Relaxed structures from a DFT study of Si on P's site at the coherent twin boundary on (111) in BP (F-43m); a rotation twin

They can include metastable forms, forms that only their symmetry keeps from distorting, and reference structures, such as a clean host or a free molecule. Many lattices were held, and may come from another functional. Learned potentials proposed many of the starting structures, and made any amorphous part.

A periodic cell with the fault and a point defect at one site (168 B, 167 P and 1 Si atoms, charge -1), relaxed in r2SCAN:
336
Lattice="9.6139 -5.5506 0 0 11.1011 0 0 0 36.678" pbc="T T T"
P 4.806 -2.772 1.942
P 8.014 -2.777 1.942
P 0 0.001 1.943
P 3.204 0.009 1.931
P 6.407 0.001 1.943
P 1.61 2.77 1.932
P 4.798 2.771 1.931
P 8.007 2.774 1.942
P 0.002 5.548 1.942
P 3.204 5.549 1.942
P 6.406 5.548 1.942
P 1.602 8.329 1.942
B 3.204 1.85 2.545
B 6.409 -3.7 2.592
B 1.604 -0.922 2.595
B 4.804 -0.921 2.595
B 8.012 -0.926 2.592
B 0.004 1.851 2.595
B 6.404 1.851 2.595
B 1.604 4.622 2.595
B 4.805 4.621 2.595
B 8.01 4.625 2.592
B -0.001 7.401 2.592
B 3.204 7.402 2.592
P 6.408 -3.7 4.557
P 9.612 -3.712 4.563
P 4.817 -0.921 4.563
P 8.015 -0.927 4.557
P 6.41 1.839 4.562
Si 3.204 1.85 4.554
P 1.611 4.632 4.562
P 4.798 4.632 4.562
P 8.007 4.623 4.557
P -0.001 7.401 4.557
P 3.204 7.405 4.557
P 1.592 10.181 4.563
B 6.412 -1.857 5.203
B 3.204 -1.845 5.205
B 1.566 0.904 5.221
B 4.843 0.904 5.221
B 8.019 0.926 5.203
B 0.005 3.698 5.205
B 3.204 3.742 5.221
B 6.404 3.698 5.205
B 9.61 3.693 5.203
B 1.597 6.482 5.203
B 4.812 6.482 5.203
B 8.003 6.477 5.203
P 3.205 -1.848 7.167
P 6.411 -1.85 7.168
P 1.593 0.919 7.161
P 4.817 0.92 7.161
P 8.012 0.924 7.168
P 0.002 3.699 7.167
P 3.205 3.712 7.161
P 6.407 3.699 7.167
P 9.612 3.701 7.168
P 1.603 6.477 7.168
P 4.806 6.477 7.168
P 8.011 6.474 7.168
B 4.808 -2.774 7.823
B 8.012 -2.776 7.823
B 3.205 0.003 7.818
B 6.411 -0.001 7.834
B 1.605 2.774 7.818
B 4.804 2.774 7.818
B 8.011 2.775 7.823
B 9.613 5.55 7.834
B 0.001 5.551 7.823
B 3.205 5.553 7.834
B 6.409 5.551 7.823
B 1.602 8.327 7.823
P 4.808 -2.774 9.809
P 8.012 -2.776 9.809
P 3.205 0.001 9.804
P 6.413 -0.001 9.813
P 1.603 2.775 9.804
P 4.807 2.775 9.804
P 8.012 2.775 9.809
P 9.611 5.549 9.813
P 0.002 5.551 9.809
P 3.205 5.555 9.813
P 6.409 5.551 9.809
P 1.602 8.327 9.809
B 8.01 -4.626 10.472
B 6.411 -1.851 10.472
B 3.205 -1.848 10.469
B 1.602 0.925 10.468
B 4.808 0.925 10.468
B 8.014 0.925 10.472
B 0.001 3.7 10.469
B 3.205 3.701 10.468
B 6.409 3.7 10.469
B 1.602 6.478 10.472
B 4.808 6.478 10.472
B -0.001 9.251 10.472
P 8.011 -4.624 12.429
P 6.41 -1.85 12.429
P 3.205 -1.849 12.427
P 1.603 0.926 12.426
P 4.807 0.926 12.426
P 8.013 0.926 12.429
P 0.001 3.701 12.427
P 3.205 3.701 12.426
P 6.41 3.701 12.427
P 1.602 6.477 12.429
P 4.808 6.477 12.429
P 0.001 9.251 12.429
B 6.41 -3.7 13.086
B 1.603 -0.924 13.083
B 4.808 -0.924 13.083
B 8.013 -0.925 13.084
B 0.001 1.851 13.083
B 3.205 1.851 13.083
B 6.41 1.851 13.083
B 1.603 4.626 13.083
B 4.807 4.626 13.083
B 8.012 4.626 13.084
B 0 7.401 13.086
B 3.205 7.402 13.084
P 6.41 -3.699 15.046
P 1.603 -0.924 15.044
P 4.808 -0.924 15.044
P 8.013 -0.924 15.044
P 0.001 1.851 15.044
P 3.205 1.851 15.044
P 6.41 1.851 15.044
P 1.603 4.626 15.044
P 4.808 4.626 15.044
P 8.012 4.626 15.045
P 0.001 7.402 15.046
P 3.206 7.402 15.045
B 4.808 -2.774 15.7
B 8.013 -2.774 15.7
B 0.001 0.001 15.7
B 3.205 0.001 15.7
B 6.41 0.001 15.7
B 1.603 2.776 15.7
B 4.807 2.776 15.7
B 8.012 2.776 15.7
B 0.001 5.551 15.7
B 3.205 5.551 15.7
B 6.41 5.551 15.7
B 1.603 8.327 15.7
P 4.808 -2.774 17.661
P 8.012 -2.774 17.661
P 0.001 0.001 17.661
P 3.205 0.001 17.661
P 6.41 0.001 17.661
P 1.603 2.776 17.661
P 4.808 2.776 17.661
P 8.012 2.776 17.661
P 0.001 5.552 17.661
P 3.205 5.552 17.661
P 6.41 5.551 17.661
P 1.603 8.327 17.661
B 8.012 -4.624 18.316
B 3.205 -1.849 18.316
B 6.41 -1.849 18.316
B 1.603 0.926 18.316
B 4.807 0.926 18.316
B 8.012 0.926 18.316
B 0.001 3.701 18.316
B 3.205 3.701 18.316
B 6.41 3.701 18.316
B 1.603 6.477 18.316
B 4.807 6.477 18.316
B 0.001 9.252 18.316
P 8.012 -4.624 20.278
P 3.205 -1.849 20.278
P 6.41 -1.849 20.278
P 1.603 0.926 20.277
P 4.807 0.926 20.278
P 8.012 0.926 20.278
P 0 3.702 20.278
P 3.205 3.702 20.278
P 6.41 3.701 20.278
P 1.603 6.477 20.277
P 4.807 6.477 20.278
P 0 9.252 20.278
B 6.409 -3.699 20.932
B 1.603 -0.924 20.932
B 4.807 -0.924 20.932
B 8.012 -0.924 20.932
B 0 1.851 20.932
B 3.205 1.851 20.932
B 6.409 1.851 20.932
B 1.603 4.627 20.932
B 4.807 4.626 20.932
B 8.012 4.626 20.932
B 0 7.402 20.932
B 3.205 7.402 20.932
P 6.409 -3.699 22.894
P 1.602 -0.924 22.894
P 4.807 -0.924 22.894
P 8.011 -0.924 22.894
P 0 1.851 22.894
P 3.205 1.851 22.894
P 6.409 1.851 22.894
P 1.602 4.626 22.894
P 4.807 4.626 22.894
P 8.012 4.626 22.894
P 0 7.402 22.894
P 3.205 7.402 22.894
B 4.807 -2.774 23.548
B 8.011 -2.774 23.548
B 0 0.001 23.548
B 3.204 0.001 23.548
B 6.409 0.001 23.549
B 1.602 2.776 23.548
B 4.807 2.776 23.548
B 8.011 2.776 23.548
B 0 5.551 23.548
B 3.204 5.551 23.548
B 6.409 5.551 23.548
B 1.602 8.327 23.548
P 4.806 -2.774 25.509
P 8.011 -2.774 25.509
P 0 0.001 25.509
P 3.204 0.001 25.509
P 6.409 0.001 25.509
P 1.602 2.776 25.509
P 4.806 2.776 25.509
P 8.011 2.776 25.509
P -0.001 5.551 25.509
P 3.204 5.551 25.509
P 6.409 5.551 25.509
P 1.602 8.327 25.509
B 8.011 -4.625 26.164
B 3.204 -1.85 26.165
B 6.408 -1.85 26.164
B 1.602 0.926 26.164
B 4.806 0.926 26.164
B 8.011 0.926 26.164
B -0.001 3.701 26.165
B 3.204 3.701 26.164
B 6.409 3.701 26.165
B 1.601 6.476 26.164
B 4.806 6.476 26.164
B -0.001 9.251 26.164
P 8.011 -4.625 28.15
P 3.203 -1.85 28.15
P 6.408 -1.85 28.15
P 9.613 -1.85 28.15
P 1.601 0.925 28.15
P 4.806 0.926 28.15
P 8.01 0.926 28.15
P 3.204 3.701 28.15
P 9.613 3.701 28.15
P 1.601 6.476 28.15
P 4.806 6.476 28.15
P 6.408 3.701 28.15
B 4.806 -2.775 28.809
B 8.01 -2.775 28.809
B -0.001 0 28.808
B 3.204 0 28.809
B 6.408 0.001 28.808
B 9.613 0 28.809
B 1.601 2.776 28.809
B 4.806 2.776 28.809
B 8.011 2.776 28.809
B 3.204 5.551 28.808
B 6.408 5.551 28.809
B 1.601 8.326 28.809
P 4.806 -2.776 30.769
P 8.01 -2.775 30.769
P -0.001 0 30.768
P 3.203 0 30.769
P 6.408 0 30.768
P 9.612 0 30.769
P 1.601 2.775 30.769
P 4.806 2.775 30.769
P 8.011 2.775 30.769
P 3.203 5.55 30.768
P 6.408 5.551 30.769
P 1.601 8.326 30.769
B 6.408 -3.7 31.422
B 9.613 -3.7 31.422
B 1.601 -0.925 31.422
B 4.806 -0.925 31.422
B 8.009 -0.924 31.421
B 3.203 1.85 31.423
B 6.408 1.85 31.422
B 9.613 1.85 31.422
B 1.601 4.626 31.422
B 4.806 4.626 31.422
B 8.012 4.626 31.421
B 3.204 7.4 31.421
P 6.408 -3.7 33.386
P 9.612 -3.7 33.385
P 1.601 -0.925 33.385
P 4.806 -0.926 33.384
P 8.009 -0.924 33.383
P 3.203 1.85 33.386
P 6.408 1.851 33.385
P 9.613 1.85 33.386
P 1.601 4.625 33.385
P 4.806 4.626 33.385
P 8.012 4.626 33.383
P 3.203 7.399 33.383
B 8.011 -4.625 34.039
B 6.408 -1.85 34.038
B 9.61 -1.848 34.035
B 1.601 0.925 34.039
B 4.806 0.925 34.039
B 8.01 0.925 34.038
B 3.204 3.701 34.039
B 6.411 3.702 34.035
B 1.601 6.475 34.039
B 4.806 6.475 34.039
B 3.204 9.248 34.035
B -0.001 9.251 34.038
P 8.011 -4.626 36.003
P 6.408 -1.85 36.003
P 9.611 -1.849 35.996
P 1.602 0.925 36.002
P 4.806 0.925 36.002
P 8.01 0.925 36.003
P 3.204 3.699 36.002
P 6.41 3.702 35.996
P 1.601 6.475 36.003
P 4.806 6.475 36.003
P 3.203 9.248 35.996
P -0.001 9.251 36.003
B 3.204 -0.01 36.649
B 1.593 2.78 36.65
B 4.815 2.78 36.649
B 4.805 -2.775 36.654
B 8.011 -2.775 36.654
B 0 0 36.656
B 6.408 0 36.656
B 9.612 0 36.654
B 8.01 2.776 36.654
B 3.204 5.55 36.655
B 6.409 5.55 36.655
B 1.602 8.326 36.655

A periodic cell with the fault and a point defect at one site (168 B, 167 P and 1 Si atoms, charge -1), relaxed in r2SCAN:
336
Lattice="9.6139 -5.5506 0 0 11.1011 0 0 0 36.678" pbc="T T T"
P 4.811 -2.777 1.94
P 8.02 -2.769 1.946
Si -0.001 0 1.938
P 3.205 -0.011 1.946
P 6.409 0 1.941
P 1.593 2.782 1.946
P 4.803 2.773 1.94
P 8.001 2.78 1.946
P 6.408 5.539 1.946
P 0 5.555 1.94
P 3.204 5.551 1.94
P 1.612 8.33 1.947
B 6.414 -3.703 2.588
B 1.638 -0.946 2.606
B 4.815 -0.924 2.587
B 8.006 -0.918 2.587
B 3.2 1.847 2.588
B 6.406 1.843 2.587
B 0 1.893 2.605
B 1.607 4.632 2.587
B 4.798 4.627 2.587
B 7.975 4.604 2.605
B 0 7.406 2.588
B 3.208 7.393 2.587
P 1.612 -0.931 4.547
P 0 1.861 4.547
P 8.002 4.619 4.547
P 6.411 -3.702 4.551
P 4.807 -0.927 4.553
P 8.013 -0.925 4.553
P 3.203 1.848 4.551
P 6.408 1.85 4.553
P 1.601 4.626 4.553
P 4.807 4.624 4.553
P 0 7.403 4.551
P 3.206 7.401 4.553
B 8.014 -4.628 5.202
B 3.206 -1.851 5.217
B 6.41 -1.851 5.207
B 1.6 0.923 5.202
B 4.807 0.924 5.207
B 8.012 0.925 5.206
B 0 3.701 5.217
B 3.204 3.7 5.206
B 6.408 3.699 5.217
B 1.603 6.476 5.206
B 4.808 6.475 5.207
B 0 9.253 5.202
P 8.012 -4.626 7.163
P 3.209 -1.853 7.172
P 6.411 -1.851 7.168
P 1.602 0.924 7.163
P 4.807 0.924 7.168
P 8.012 0.925 7.168
P 0 3.704 7.171
P 3.204 3.699 7.168
P 6.405 3.698 7.172
P 1.603 6.476 7.168
P 4.808 6.475 7.168
P 0 9.251 7.163
B 4.81 -2.777 7.828
B 8.013 -2.776 7.825
B 0.001 -0.001 7.822
B 3.205 -0.001 7.824
B 6.41 0 7.824
B 1.602 2.775 7.824
B 4.805 2.773 7.828
B 8.012 2.776 7.824
B 3.205 5.55 7.824
B 6.41 5.549 7.825
B 0.001 5.552 7.828
B 1.603 8.326 7.824
P 4.809 -2.777 9.812
P 8.012 -2.776 9.809
P 0.001 0 9.807
P 3.205 0 9.809
P 6.41 0 9.81
P 1.603 2.775 9.809
P 4.806 2.774 9.812
P 8.013 2.775 9.809
P 0.001 5.552 9.811
P 3.205 5.55 9.81
P 6.41 5.55 9.81
P 1.603 8.325 9.809
B 8.013 -4.626 10.47
B 3.205 -1.851 10.47
B 6.411 -1.851 10.471
B 1.603 0.924 10.47
B 4.807 0.924 10.471
B 8.012 0.925 10.472
B 0.001 3.7 10.471
B 3.205 3.7 10.471
B 6.41 3.7 10.47
B 1.603 6.476 10.471
B 4.808 6.475 10.471
B 0.001 9.251 10.47
P 8.013 -4.626 12.428
P 3.206 -1.851 12.428
P 6.41 -1.85 12.429
P 1.603 0.925 12.428
P 4.808 0.924 12.429
P 8.012 0.925 12.429
P 0.001 3.7 12.429
P 3.205 3.7 12.429
P 6.41 3.7 12.429
P 1.603 6.475 12.429
P 4.808 6.475 12.429
P 0.001 9.251 12.428
B 6.41 -3.701 13.084
B 1.603 -0.925 13.084
B 4.808 -0.926 13.084
B 8.012 -0.925 13.084
B 0.001 1.85 13.084
B 3.205 1.85 13.084
B 6.41 1.85 13.085
B 1.603 4.625 13.084
B 4.808 4.625 13.084
B 8.012 4.625 13.084
B 0.001 7.401 13.084
B 3.205 7.4 13.084
P 6.41 -3.7 15.045
P 1.603 -0.925 15.045
P 4.808 -0.925 15.045
P 8.012 -0.925 15.045
P 0.001 1.85 15.045
P 3.205 1.85 15.045
P 6.41 1.85 15.045
P 1.603 4.626 15.045
P 4.808 4.625 15.045
P 8.012 4.626 15.045
P 0.001 7.401 15.045
P 3.205 7.401 15.045
B 4.808 -2.775 15.7
B 8.012 -2.775 15.7
B 0.001 0 15.7
B 3.205 0 15.7
B 6.41 0 15.7
B 1.603 2.775 15.7
B 4.807 2.775 15.7
B 8.012 2.775 15.7
B 0.001 5.551 15.7
B 3.205 5.551 15.7
B 6.41 5.551 15.7
B 1.603 8.326 15.7
P 4.807 -2.775 17.662
P 8.012 -2.775 17.662
P 0.001 0 17.662
P 3.205 0 17.662
P 6.41 0 17.662
P 1.603 2.776 17.662
P 4.807 2.776 17.662
P 8.012 2.776 17.662
P 0 5.551 17.662
P 3.205 5.551 17.662
P 6.41 5.551 17.662
P 1.603 8.326 17.662
B 8.012 -4.625 18.316
B 3.205 -1.85 18.317
B 6.409 -1.85 18.317
B 1.603 0.926 18.316
B 4.807 0.926 18.316
B 8.012 0.926 18.316
B 0 3.701 18.317
B 3.205 3.701 18.317
B 6.409 3.701 18.316
B 1.603 6.476 18.316
B 4.807 6.476 18.316
B 0 9.252 18.317
P 8.012 -4.624 20.278
P 3.205 -1.849 20.278
P 6.409 -1.849 20.278
P 1.602 0.926 20.278
P 4.807 0.926 20.278
P 8.011 0.926 20.278
P 0 3.701 20.278
P 3.205 3.701 20.278
P 6.409 3.701 20.278
P 1.602 6.477 20.278
P 4.807 6.477 20.278
P 0 9.252 20.278
B 6.409 -3.699 20.932
B 1.602 -0.924 20.933
B 4.807 -0.924 20.933
B 8.011 -0.924 20.932
B 0 1.851 20.932
B 3.204 1.851 20.932
B 6.409 1.851 20.932
B 1.602 4.627 20.933
B 4.807 4.627 20.932
B 8.011 4.627 20.932
B 0 7.402 20.932
B 3.204 7.402 20.933
P 6.409 -3.699 22.894
P 1.602 -0.924 22.894
P 4.806 -0.924 22.894
P 8.011 -0.924 22.894
P 0 1.852 22.894
P 3.204 1.852 22.894
P 6.409 1.852 22.894
P 1.602 4.627 22.894
P 4.807 4.627 22.894
P 8.011 4.627 22.894
P 0 7.402 22.894
P 3.204 7.402 22.894
B 4.806 -2.774 23.549
B 8.011 -2.774 23.548
B -0.001 0.001 23.548
B 3.204 0.002 23.548
B 6.409 0.001 23.548
B 1.602 2.777 23.548
B 4.806 2.777 23.548
B 8.011 2.777 23.548
B -0.001 5.552 23.548
B 3.204 5.552 23.548
B 6.409 5.552 23.548
B 1.602 8.327 23.548
P 4.806 -2.774 25.509
P 8.011 -2.774 25.509
P -0.001 0.001 25.509
P 3.204 0.002 25.509
P 6.408 0.002 25.509
P 1.602 2.777 25.509
P 4.806 2.777 25.509
P 8.011 2.777 25.509
P -0.001 5.552 25.509
P 3.204 5.552 25.509
P 6.408 5.552 25.509
P 1.601 8.327 25.509
B 8.011 -4.624 26.165
B 3.204 -1.849 26.164
B 6.408 -1.849 26.164
B 9.613 -1.849 26.164
B 1.601 0.926 26.164
B 4.806 0.927 26.165
B 8.01 0.926 26.164
B 3.204 3.702 26.164
B 6.409 3.702 26.164
B 9.613 3.702 26.165
B 1.601 6.477 26.164
B 4.806 6.477 26.164
P 3.203 -1.849 28.149
P 9.613 -1.849 28.149
P 8.011 0.926 28.15
P 3.204 3.702 28.15
P 6.409 3.702 28.149
P 8.01 -4.624 28.15
P 6.408 -1.849 28.15
P 1.601 0.926 28.15
P 4.806 0.926 28.15
P 9.613 3.702 28.15
P 1.601 6.477 28.15
P 4.806 6.477 28.15
B 9.613 -5.549 28.809
B 4.805 -2.773 28.807
B 8.011 -2.774 28.808
B 3.204 0.001 28.808
B 6.408 0.001 28.809
B 1.602 2.777 28.808
B 4.807 2.777 28.808
B 8.01 2.776 28.808
B -0.001 5.551 28.807
B 3.204 5.552 28.809
B 6.408 5.552 28.808
B 1.601 8.327 28.808
P 9.613 -5.549 30.77
P 4.804 -2.773 30.767
P 8.01 -2.774 30.769
P 3.204 0.001 30.769
P 6.408 0.001 30.77
P 1.602 2.776 30.769
P 4.807 2.777 30.767
P 8.011 2.776 30.769
P -0.001 5.55 30.767
P 3.204 5.552 30.77
P 6.408 5.552 30.769
P 1.601 8.327 30.769
B 6.405 -3.698 31.419
B 1.602 -0.924 31.422
B 4.806 -0.924 31.422
B 8.011 -0.924 31.422
B -0.001 1.852 31.422
B 3.207 1.853 31.418
B 6.409 1.851 31.422
B 1.602 4.626 31.422
B 4.806 4.626 31.422
B 8.01 4.626 31.422
B -0.001 7.398 31.419
B 3.203 7.402 31.422
P 6.406 -3.698 33.38
P 9.613 -3.7 33.386
P 1.601 -0.924 33.385
P 4.805 -0.924 33.386
P 8.011 -0.924 33.386
P 9.613 1.849 33.38
P 3.206 1.852 33.38
P 6.408 1.851 33.386
P 1.601 4.626 33.386
P 4.806 4.627 33.386
P 8.011 4.627 33.385
P 3.203 7.402 33.386
B 8.002 -4.62 34.033
B 3.204 -1.849 34.039
B 6.408 -1.849 34.038
B 1.61 0.931 34.033
B 4.806 0.927 34.038
B 8.011 0.926 34.038
B -0.001 3.701 34.039
B 3.204 3.701 34.038
B 6.409 3.702 34.039
B 1.601 6.476 34.038
B 4.806 6.477 34.038
B -0.001 9.242 34.033
P 8.019 -4.63 35.993
P 6.411 -1.852 36.003
P 3.203 -1.849 36.004
P 1.593 0.921 35.993
P 4.803 0.924 36.003
P 8.011 0.929 36.004
P -0.001 3.7 36.004
P 3.201 3.698 36.003
P 6.409 3.702 36.004
P 1.601 6.48 36.003
P 4.81 6.475 36.004
P -0.001 9.261 35.993
B -0.001 0 36.606
B 4.807 -2.775 36.654
B 8.013 -2.779 36.656
B 3.2 0.001 36.656
B 6.409 0 36.654
B 1.6 2.772 36.656
B 4.806 2.775 36.654
B 8.013 2.779 36.656
B -0.001 5.552 36.654
B 3.204 5.551 36.653
B 6.413 5.551 36.656
B 1.599 8.33 36.657

A periodic cell with the fault and a point defect at one site (168 B, 167 P and 1 Si atoms, charge -1), relaxed in r2SCAN:
336
Lattice="9.6139 -5.5506 0 0 11.1011 0 0 0 36.678" pbc="T T T"
P 4.807 -2.775 1.939
P 8.012 -2.774 1.939
P 0 0.001 1.939
P 3.205 0.001 1.939
P 6.409 0.001 1.939
P 1.603 2.776 1.939
P 4.807 2.776 1.939
P 8.012 2.776 1.939
P 0 5.551 1.939
P 3.205 5.551 1.939
P 6.409 5.551 1.939
P 1.602 8.327 1.939
B 6.41 -3.7 2.593
B 1.603 -0.924 2.593
B 4.807 -0.924 2.593
B 8.012 -0.924 2.593
B 0 1.851 2.593
B 3.205 1.851 2.593
B 6.409 1.851 2.593
B 1.603 4.626 2.593
B 4.807 4.626 2.593
B 8.012 4.626 2.593
B 0 7.402 2.593
B 3.205 7.401 2.593
P 6.409 -3.7 4.555
P 1.602 -0.924 4.555
P 4.807 -0.924 4.555
P 8.012 -0.924 4.555
P 0 1.851 4.555
P 3.205 1.851 4.555
P 6.409 1.851 4.555
P 1.602 4.626 4.555
P 4.807 4.626 4.555
P 8.011 4.626 4.555
P 0 7.401 4.555
P 3.205 7.401 4.555
B 8.011 -4.625 5.209
B 3.205 -1.85 5.209
B 6.409 -1.849 5.209
B 1.602 0.926 5.209
B 4.807 0.926 5.209
B 8.011 0.926 5.209
B 0 3.701 5.209
B 3.205 3.701 5.209
B 6.409 3.701 5.209
B 1.602 6.476 5.209
B 4.807 6.476 5.209
B 0 9.252 5.209
P 8.011 -4.625 7.171
P 3.205 -1.85 7.17
P 6.409 -1.85 7.17
P 1.602 0.925 7.171
P 4.807 0.925 7.17
P 8.011 0.926 7.17
P 0 3.701 7.171
P 3.204 3.701 7.17
P 6.409 3.7 7.17
P 1.602 6.476 7.17
P 4.807 6.476 7.17
P 0 9.251 7.17
B 4.808 -2.775 7.824
B 8.011 -2.775 7.825
B 0 0 7.826
B 3.205 0 7.825
B 6.409 0 7.825
B 1.602 2.776 7.825
B 4.806 2.775 7.824
B 8.011 2.775 7.825
B 0 5.552 7.824
B 3.204 5.551 7.825
B 6.409 5.551 7.825
B 1.602 8.326 7.825
P 4.808 -2.776 9.81
P 8.012 -2.775 9.811
P 0 0 9.812
P 3.205 0 9.811
P 6.409 0 9.812
P 1.602 2.776 9.811
P 4.806 2.775 9.809
P 8.011 2.775 9.811
P 0 5.552 9.809
P 3.205 5.551 9.812
P 6.409 5.55 9.811
P 1.603 8.326 9.811
B 8.011 -4.625 10.47
B 3.208 -1.852 10.466
B 6.41 -1.85 10.47
B 1.603 0.925 10.47
B 4.807 0.925 10.47
B 8.012 0.925 10.47
B 0 3.704 10.466
B 3.204 3.7 10.47
B 6.406 3.699 10.466
B 1.602 6.476 10.47
B 4.807 6.475 10.47
B 0 9.25 10.47
P 8.013 -4.626 12.431
P 3.207 -1.851 12.425
P 6.41 -1.85 12.431
P 1.602 0.925 12.43
P 4.807 0.925 12.431
P 8.012 0.926 12.431
P 0 3.703 12.425
P 3.205 3.7 12.431
P 6.408 3.7 12.425
P 1.603 6.476 12.431
P 4.807 6.476 12.431
P 0 9.252 12.43
B 6.41 -3.7 13.084
B 1.611 -0.93 13.078
B 4.807 -0.926 13.083
B 8.012 -0.925 13.083
B 3.205 1.85 13.084
B 0 1.86 13.078
B 6.409 1.851 13.083
B 1.602 4.626 13.083
B 4.807 4.625 13.083
B 8.004 4.621 13.078
B 0 7.401 13.084
B 3.205 7.401 13.083
P 6.411 -3.701 15.048
P 1.595 -0.921 15.038
P 4.804 -0.924 15.048
P 8.012 -0.929 15.048
P 0.001 1.84 15.038
P 3.204 1.849 15.049
P 6.413 1.852 15.048
P 1.602 4.622 15.048
P 4.811 4.627 15.048
P 8.02 4.63 15.038
P 0 7.402 15.049
P 3.202 7.403 15.048
B 4.807 -2.775 15.699
B 8.014 -2.779 15.701
B 0.001 0 15.652
B 3.201 -0.001 15.701
B 6.409 0 15.698
B 1.6 2.771 15.701
B 4.808 2.775 15.699
B 8.014 2.779 15.701
B 0 5.549 15.698
B 6.414 5.55 15.701
B 3.205 5.55 15.698
B 1.601 8.329 15.701
P 4.804 -2.774 17.663
P 8.002 -2.78 17.669
Si 0.001 0 17.662
P 3.207 0.011 17.669
P 6.41 0 17.663
P 1.613 2.77 17.669
P 4.811 2.777 17.663
P 8.021 2.768 17.669
P 0 5.546 17.663
P 3.205 5.55 17.663
P 6.408 5.561 17.669
P 1.594 8.319 17.669
B 7.975 -4.605 18.328
B 3.201 -1.848 18.311
B 6.407 -1.843 18.309
B 1.639 0.946 18.328
B 4.816 0.924 18.31
B 8.007 0.918 18.31
B 0.001 3.694 18.311
B 3.208 3.708 18.309
B 6.415 3.703 18.311
B 1.608 6.468 18.309
B 4.799 6.474 18.31
B 0.001 9.209 18.328
P 8.003 -4.621 20.269
P 6.409 -1.851 20.276
P 3.203 -1.85 20.274
P 1.613 0.93 20.269
P 4.808 0.926 20.276
P 8.013 0.923 20.276
P 0.001 3.697 20.274
P 3.207 3.699 20.276
P 6.412 3.701 20.274
P 1.602 6.474 20.276
P 4.808 6.477 20.276
P 0.001 9.239 20.27
B 6.409 -3.7 20.94
B 1.601 -0.924 20.925
B 4.807 -0.925 20.929
B 8.012 -0.927 20.93
B 0.001 1.846 20.925
B 6.411 1.85 20.929
B 3.207 1.85 20.94
B 1.603 4.624 20.929
B 4.808 4.625 20.93
B 8.015 4.626 20.925
B 0.001 7.398 20.94
B 3.205 7.4 20.929
P 6.406 -3.699 22.896
P 1.603 -0.925 22.887
P 4.807 -0.925 22.892
P 8.013 -0.927 22.892
P 0.001 1.849 22.887
P 3.21 1.852 22.896
P 6.411 1.85 22.892
P 1.603 4.624 22.892
P 4.809 4.625 22.892
P 8.013 4.625 22.887
P 0.001 7.396 22.896
P 3.205 7.401 22.892
B 8.013 -2.777 23.547
B 0.001 -0.001 23.545
B 3.205 0 23.547
B 6.41 -0.001 23.547
B 1.603 2.774 23.547
B 8.013 2.775 23.547
B 3.206 5.55 23.547
B 6.411 5.551 23.547
B 1.603 8.326 23.547
B 4.806 -2.775 23.551
B 4.81 2.776 23.551
B 0.001 5.548 23.551
P 4.807 -2.775 25.509
P 8.013 -2.776 25.507
P 0.001 0 25.505
P 3.206 -0.001 25.507
P 6.41 0 25.507
P 1.603 2.775 25.507
P 4.81 2.776 25.509
P 8.013 2.775 25.507
P 0.001 5.549 25.509
P 3.206 5.55 25.507
P 6.411 5.55 25.507
P 1.604 8.326 25.507
B 8.013 -4.626 26.164
B 3.205 -1.85 26.166
B 6.41 -1.851 26.164
B 1.603 0.924 26.164
B 4.808 0.925 26.165
B 8.013 0.925 26.165
B 0.001 3.699 26.166
B 3.206 3.7 26.164
B 6.411 3.7 26.166
B 1.603 6.475 26.164
B 4.808 6.475 26.165
B 0.001 9.251 26.164
P 8.013 -4.626 28.149
P 3.205 -1.85 28.15
P 6.41 -1.851 28.149
P 1.603 0.925 28.149
P 4.808 0.925 28.149
P 8.013 0.925 28.149
P 0.001 3.7 28.15
P 3.206 3.7 28.149
P 1.604 6.475 28.149
P 4.808 6.475 28.149
P 0.001 9.251 28.149
P 6.411 3.7 28.15
B 4.808 -2.776 28.81
B 8.013 -2.776 28.81
B 0.001 0 28.81
B 3.206 0 28.81
B 6.41 0 28.81
B 1.604 2.775 28.81
B 4.808 2.775 28.81
B 8.013 2.775 28.81
B 0.001 5.55 28.81
B 3.206 5.55 28.81
B 6.411 5.551 28.81
B 1.603 8.325 28.81
P 4.808 -2.775 30.768
P 8.013 -2.775 30.768
P 0.001 0 30.768
P 3.206 0 30.768
P 6.41 0 30.768
P 1.603 2.775 30.768
P 4.808 2.775 30.768
P 8.013 2.775 30.768
P 0.001 5.55 30.768
P 3.206 5.55 30.768
P 6.41 5.551 30.768
P 1.603 8.326 30.768
B 6.41 -3.7 31.423
B 1.603 -0.925 31.423
B 4.808 -0.925 31.423
B 8.013 -0.925 31.423
B 0.001 1.85 31.423
B 3.206 1.85 31.423
B 6.41 1.85 31.423
B 1.604 4.625 31.423
B 4.808 4.625 31.423
B 8.013 4.625 31.423
B 0.001 7.401 31.423
B 3.206 7.401 31.423
P 6.41 -3.7 33.384
P 1.603 -0.925 33.385
P 4.808 -0.925 33.385
P 8.012 -0.925 33.384
P 0.001 1.85 33.385
P 3.205 1.85 33.384
P 6.41 1.85 33.384
P 1.603 4.626 33.384
P 4.808 4.626 33.384
P 8.012 4.626 33.384
P 0.001 7.401 33.384
P 3.206 7.401 33.384
B 8.013 -4.625 34.039
B 3.206 -1.85 34.039
B 6.41 -1.85 34.039
B 1.603 0.925 34.039
B 4.808 0.925 34.039
B 8.013 0.925 34.039
B 0.001 3.701 34.039
B 3.206 3.701 34.039
B 6.41 3.701 34.039
B 1.603 6.476 34.039
B 4.808 6.476 34.039
B 0.001 9.251 34.039
P 8.012 -4.625 36.001
P 3.205 -1.85 36.001
P 6.41 -1.85 36.001
P 1.603 0.926 36.001
P 4.807 0.926 36.001
P 8.012 0.926 36.001
P 0.001 3.701 36.001
P 3.205 3.701 36.001
P 6.41 3.701 36.001
P 1.603 6.476 36.001
P 4.808 6.476 36.001
P 0.001 9.251 36.001
B 4.808 -2.775 36.655
B 8.012 -2.775 36.655
B 0.001 0.001 36.655
B 3.205 0.001 36.655
B 6.41 0.001 36.655
B 1.603 2.776 36.655
B 4.808 2.776 36.655
B 8.012 2.776 36.655
B 0.001 5.551 36.655
B 3.205 5.551 36.655
B 6.41 5.551 36.655
B 1.603 8.326 36.655
